Relaxed structures from a DFT study of interstitial O at the 1/2⟨111⟩ screw dislocation in W (Im-3m)

They can include metastable forms and reference structures, such as a clean host or a free molecule. Learned potentials proposed many of the starting structures, and made any amorphous part.

The defect in the perfect supercell (OW216), relaxed in PBEsol with the first 18 atoms held:
217
Lattice="20.6059 0 -0.9107 11.5908 20.0759 0 0 0 8.1959" pbc="T T T"
W 11.591 11.153 0
W 10.303 8.923 0.911
W 25.757 13.384 0.911
W 21.894 15.615 0.911
W 9.015 11.153 1.821
W 24.47 15.615 1.821
W 11.591 11.153 2.732
W 10.303 8.923 3.643
W 25.757 13.384 3.643
W 21.894 15.615 3.643
W 9.015 11.153 4.553
W 24.47 15.615 4.553
W 11.591 11.153 5.464
W 10.303 8.923 6.375
W 25.757 13.384 6.375
W 21.894 15.615 6.375
W 9.015 11.153 7.285
W 24.47 15.615 7.285
O 20.909 2.79 -0.465
W 3.886 2.228 0.008
W 11.588 2.231 0.003
W 7.734 4.464 0.001
W 15.446 4.466 0.003
W 3.874 6.702 0.001
W 11.589 6.695 0.001
W 19.302 6.738 0.005
W 7.729 8.925 0
W 15.451 8.929 0.001
W 23.186 8.935 -0.002
W 19.317 11.163 0
W 7.727 13.383 0
W 15.454 13.383 0.001
W 23.182 13.387 0
W 11.591 15.61 0
W 19.321 15.614 0
W 27.044 15.611 0
W 15.462 17.836 -0.001
W 23.18 17.843 0.001
W 19.326 20.073 0.002
W 27.028 20.068 0.004
W 19.141 2.19 0.071
W 10.305 -0.001 0.912
W 6.453 2.23 0.913
W 14.157 2.231 0.912
W 2.614 4.497 0.924
W 10.305 4.464 0.912
W 18.021 4.477 0.914
W 6.444 6.696 0.912
W 14.162 6.697 0.912
W 21.899 6.708 0.912
W 18.023 8.939 0.916
W 6.441 11.155 0.911
W 14.164 11.155 0.911
W 21.895 11.161 0.91
W 10.303 13.38 0.911
W 18.031 13.385 0.911
W 14.168 15.61 0.91
W 10.301 17.834 0.911
W 18.037 17.841 0.91
W 25.753 17.84 0.914
W 29.587 20.045 0.926
W 14.181 20.059 0.905
W 12.874 -0.001 1.824
W 9.021 2.232 1.821
W 16.708 2.229 1.842
W 5.163 4.467 1.823
W 12.876 4.464 1.822
W 9.018 6.695 1.822
W 16.735 6.702 1.823
W 5.155 8.928 1.821
W 12.877 8.925 1.821
W 20.605 8.935 1.822
W 16.74 11.158 1.822
W 24.472 11.158 1.822
W 12.878 13.382 1.822
W 20.607 13.388 1.821
W 9.014 15.61 1.823
W 16.744 15.612 1.821
W 12.883 17.834 1.825
W 20.61 17.843 1.822
W 28.325 17.831 1.826
W 16.755 20.069 1.823
W 1.383 2.149 1.931
W 20.612 4.497 1.855
W 11.59 2.231 2.734
W 19.317 2.229 2.74
W 7.734 4.465 2.733
W 15.447 4.465 2.735
W 3.868 6.703 2.736
W 11.59 6.695 2.733
W 19.315 6.703 2.734
W 7.73 8.925 2.732
W 15.45 8.927 2.734
W 23.185 8.932 2.73
W 19.319 11.16 2.732
W 7.727 13.382 2.732
W 15.454 13.384 2.732
W 23.183 13.387 2.732
W 11.59 15.608 2.732
W 19.32 15.613 2.732
W 27.044 15.611 2.734
W 15.462 17.835 2.732
W 23.182 17.844 2.733
W 11.584 20.064 2.731
W 19.327 20.073 2.734
W 27.037 20.071 2.736
W 3.904 2.225 2.751
W 10.304 0 3.644
W 6.462 2.233 3.645
W 14.157 2.232 3.647
W 2.588 4.468 3.646
W 10.304 4.463 3.644
W 18.018 4.471 3.643
W 6.444 6.697 3.643
W 14.163 6.696 3.643
W 21.9 6.705 3.641
W 18.025 8.934 3.641
W 6.44 11.155 3.643
W 14.165 11.155 3.644
W 21.895 11.162 3.641
W 10.302 13.381 3.643
W 18.031 13.385 3.643
W 14.167 15.61 3.643
W 10.301 17.837 3.646
W 18.038 17.842 3.641
W 25.753 17.841 3.646
W 14.189 20.047 3.65
W 29.614 20.065 3.647
W 20.608 4.463 4.547
W 1.314 2.217 4.554
W 9.02 2.231 4.555
W 16.734 2.23 4.553
W 5.165 4.466 4.556
W 12.876 4.466 4.553
W 9.017 6.694 4.554
W 16.738 6.699 4.553
W 5.157 8.927 4.552
W 12.876 8.925 4.554
W 20.608 8.935 4.551
W 16.741 11.157 4.554
W 24.472 11.158 4.553
W 12.878 13.382 4.553
W 20.608 13.387 4.553
W 9.014 15.609 4.555
W 16.745 15.611 4.553
W 12.882 17.834 4.552
W 20.61 17.843 4.554
W 28.327 17.84 4.556
W 16.758 20.068 4.554
W 24.467 20.073 4.555
W 19.29 2.213 5.431
W 19.305 6.723 5.446
W 3.905 2.227 5.456
W 11.59 2.231 5.465
W 7.733 4.464 5.465
W 15.444 4.465 5.465
W 3.871 6.7 5.463
W 11.59 6.694 5.465
W 7.729 8.925 5.464
W 15.451 8.927 5.465
W 23.191 8.939 5.46
W 19.317 11.16 5.463
W 7.727 13.382 5.465
W 15.454 13.384 5.464
W 23.183 13.387 5.464
W 11.59 15.609 5.464
W 19.32 15.614 5.465
W 27.044 15.611 5.465
W 15.466 17.825 5.464
W 23.181 17.844 5.465
W 11.592 20.066 5.462
W 19.326 20.072 5.467
W 27.037 20.072 5.465
W 10.305 -0.002 6.376
W 6.453 2.23 6.377
W 14.151 2.232 6.372
W 2.586 4.477 6.377
W 10.305 4.464 6.375
W 18.014 4.464 6.374
W 6.445 6.697 6.375
W 14.162 6.696 6.375
W 21.906 6.737 6.362
W 18.026 8.934 6.377
W 6.441 11.156 6.375
W 14.165 11.155 6.375
W 21.896 11.163 6.373
W 10.303 13.382 6.375
W 18.031 13.386 6.374
W 14.168 15.608 6.375
W 10.297 17.837 6.372
W 18.037 17.839 6.375
W 25.754 17.842 6.377
W 14.195 20.045 6.357
W 29.612 20.067 6.376
W 1.418 2.19 7.17
W 20.558 4.637 7.224
W 9.02 2.231 7.287
W 16.696 2.224 7.283
W 5.165 4.464 7.283
W 12.874 4.464 7.287
W 9.017 6.695 7.286
W 16.735 6.7 7.284
W 5.156 8.927 7.285
W 12.877 8.925 7.285
W 20.605 8.944 7.283
W 16.74 11.159 7.284
W 24.471 11.158 7.286
W 12.878 13.381 7.287
W 20.606 13.388 7.285
W 9.013 15.61 7.287
W 16.746 15.609 7.287
W 12.88 17.835 7.285
W 20.61 17.843 7.287
W 28.327 17.837 7.288
W 16.755 20.071 7.287
W 24.464 20.074 7.287
W 11.581 20.024 8.184

The defect in the perfect supercell (OW216), relaxed in PBEsol with the first 21 atoms held:
217
Lattice="20.6059 0 -0.9107 11.5908 20.0759 0 0 0 8.1959" pbc="T T T"
W 11.591 11.153 0
W 19.318 15.615 0
W 6.439 11.153 0.911
W 25.757 13.384 0.911
W 21.894 15.615 0.911
W 9.015 11.153 1.821
W 20.606 17.845 1.821
W 11.591 11.153 2.732
W 19.318 15.615 2.732
W 6.439 11.153 3.643
W 25.757 13.384 3.643
W 21.894 15.615 3.643
W 9.015 11.153 4.553
W 20.606 17.845 4.553
W 11.591 11.153 5.464
W 19.318 15.615 5.464
W 6.439 11.153 6.375
W 25.757 13.384 6.375
W 21.894 15.615 6.375
W 9.015 11.153 7.285
W 20.606 17.845 7.285
W 19.297 2.104 -0.11
W 7.73 -0.002 0
W 3.872 2.231 -0.003
W 11.586 2.228 -0.001
W 7.731 4.461 -0.001
W 15.409 4.475 -0.015
W 3.873 6.697 0
W 11.584 6.695 -0.002
W 19.324 6.707 -0.002
W 7.729 8.924 0
W 15.449 8.932 -0.001
W 23.191 8.936 -0.004
W 19.319 11.159 0
W 15.457 13.383 -0.002
W 23.182 13.386 0
W 11.593 15.604 -0.001
W 27.043 15.609 0
W 15.46 17.839 -0.001
W 23.18 17.843 0
W 27.038 20.065 -0.004
W 17.901 4.599 0.842
W 10.302 -0.002 0.91
W 6.444 2.229 0.91
W 14.155 2.227 0.91
W 2.591 4.464 0.911
W 10.3 4.462 0.911
W 6.444 6.695 0.911
W 14.15 6.703 0.907
W 21.924 6.728 0.907
W 10.301 8.925 0.91
W 18.031 8.933 0.907
W 14.165 11.158 0.909
W 21.896 11.159 0.911
W 10.303 13.379 0.911
W 18.032 13.386 0.909
W 14.171 15.606 0.912
W 10.302 17.829 0.91
W 18.034 17.843 0.911
W 25.754 17.84 0.911
W 14.178 20.067 0.909
W 29.613 20.055 0.918
O 19.299 3.364 1.372
W 1.337 2.212 1.81
W 9.016 2.229 1.821
W 16.693 2.214 1.832
W 5.163 4.462 1.822
W 12.868 4.463 1.819
W 9.015 6.693 1.821
W 16.71 6.73 1.824
W 5.157 8.927 1.82
W 12.873 8.928 1.82
W 20.609 8.933 1.822
W 16.742 11.159 1.821
W 24.472 11.158 1.822
W 12.88 13.381 1.822
W 20.606 13.387 1.821
W 9.014 15.605 1.822
W 16.745 15.612 1.821
W 24.468 15.613 1.821
W 12.885 17.831 1.818
W 28.328 17.832 1.822
W 16.747 20.073 1.82
W 24.466 20.074 1.821
W 20.729 4.584 1.882
W 3.877 2.226 2.731
W 11.587 2.23 2.731
W 7.731 4.461 2.731
W 15.441 4.465 2.73
W 3.88 6.703 2.735
W 11.586 6.695 2.731
W 19.313 6.705 2.732
W 7.729 8.925 2.733
W 15.446 8.937 2.736
W 23.189 8.932 2.732
W 19.319 11.159 2.732
W 7.727 13.38 2.732
W 15.456 13.383 2.731
W 23.182 13.386 2.733
W 11.592 15.605 2.731
W 27.042 15.608 2.731
W 15.459 17.839 2.731
W 23.179 17.843 2.732
W 11.601 20.054 2.725
W 19.32 20.074 2.731
W 27.037 20.069 2.732
W 19.35 2.098 2.846
W 10.302 -0.002 3.642
W 6.445 2.227 3.643
W 14.158 2.232 3.645
W 10.3 4.462 3.642
W 6.447 6.694 3.644
W 14.157 6.699 3.642
W 10.301 8.925 3.642
W 18.028 8.932 3.642
W 14.166 11.156 3.642
W 21.896 11.158 3.643
W 10.303 13.379 3.642
W 18.032 13.386 3.642
W 14.17 15.61 3.641
W 10.304 17.829 3.643
W 18.032 17.843 3.642
W 25.752 17.84 3.642
W 14.175 20.064 3.645
W 2.619 4.473 3.656
W 18.001 4.476 3.676
W 21.912 6.717 3.66
W 29.608 20.036 3.659
W 12.873 4.463 4.549
W 1.307 2.228 4.552
W 9.015 2.23 4.553
W 16.733 2.223 4.556
W 5.168 4.46 4.557
W 20.61 4.459 4.56
W 9.015 6.693 4.553
W 16.737 6.7 4.553
W 5.156 8.927 4.554
W 12.875 8.925 4.552
W 20.609 8.93 4.553
W 16.745 11.159 4.554
W 24.471 11.157 4.553
W 12.88 13.381 4.553
W 20.607 13.388 4.554
W 9.013 15.604 4.554
W 16.745 15.612 4.553
W 24.468 15.613 4.554
W 12.884 17.831 4.551
W 28.322 17.825 4.554
W 16.749 20.072 4.552
W 24.465 20.073 4.553
W 7.729 -0.001 5.464
W 3.874 2.227 5.466
W 11.588 2.228 5.461
W 19.318 2.2 5.463
W 7.73 4.461 5.465
W 15.443 4.462 5.458
W 3.874 6.696 5.467
W 11.585 6.696 5.462
W 19.32 6.706 5.462
W 7.729 8.924 5.464
W 15.45 8.932 5.46
W 23.187 8.931 5.467
W 19.319 11.158 5.463
W 7.726 13.38 5.464
W 15.455 13.383 5.463
W 23.182 13.386 5.464
W 11.591 15.604 5.462
W 27.042 15.609 5.465
W 15.46 17.84 5.464
W 23.18 17.843 5.464
W 11.608 20.037 5.473
W 27.037 20.067 5.465
W 10.302 -0.001 6.374
W 6.443 2.227 6.376
W 14.159 2.228 6.372
W 2.589 4.461 6.378
W 10.301 4.462 6.373
W 18.029 4.46 6.366
W 6.444 6.695 6.375
W 14.157 6.697 6.371
W 21.901 6.699 6.373
W 10.301 8.924 6.373
W 18.03 8.93 6.372
W 14.166 11.155 6.375
W 21.895 11.159 6.374
W 10.303 13.378 6.374
W 18.033 13.385 6.374
W 14.17 15.608 6.374
W 10.303 17.827 6.374
W 18.033 17.843 6.374
W 25.753 17.84 6.374
W 29.607 20.039 6.367
W 14.177 20.064 6.372
W 1.298 2.221 7.283
W 9.017 2.23 7.284
W 16.728 2.23 7.286
W 5.159 4.462 7.288
W 12.862 4.461 7.28
W 20.638 4.475 7.25
W 9.015 6.693 7.285
W 16.723 6.72 7.263
W 5.155 8.925 7.285
W 12.875 8.927 7.283
W 20.611 8.933 7.283
W 16.743 11.157 7.284
W 24.471 11.157 7.285
W 12.88 13.382 7.285
W 20.607 13.387 7.286
W 9.015 15.604 7.287
W 16.744 15.613 7.285
W 24.468 15.613 7.286
W 12.892 17.824 7.285
W 28.328 17.832 7.287
W 16.749 20.072 7.285
W 24.464 20.073 7.286
W 7.726 13.38 8.195
W 11.605 20.036 8.177
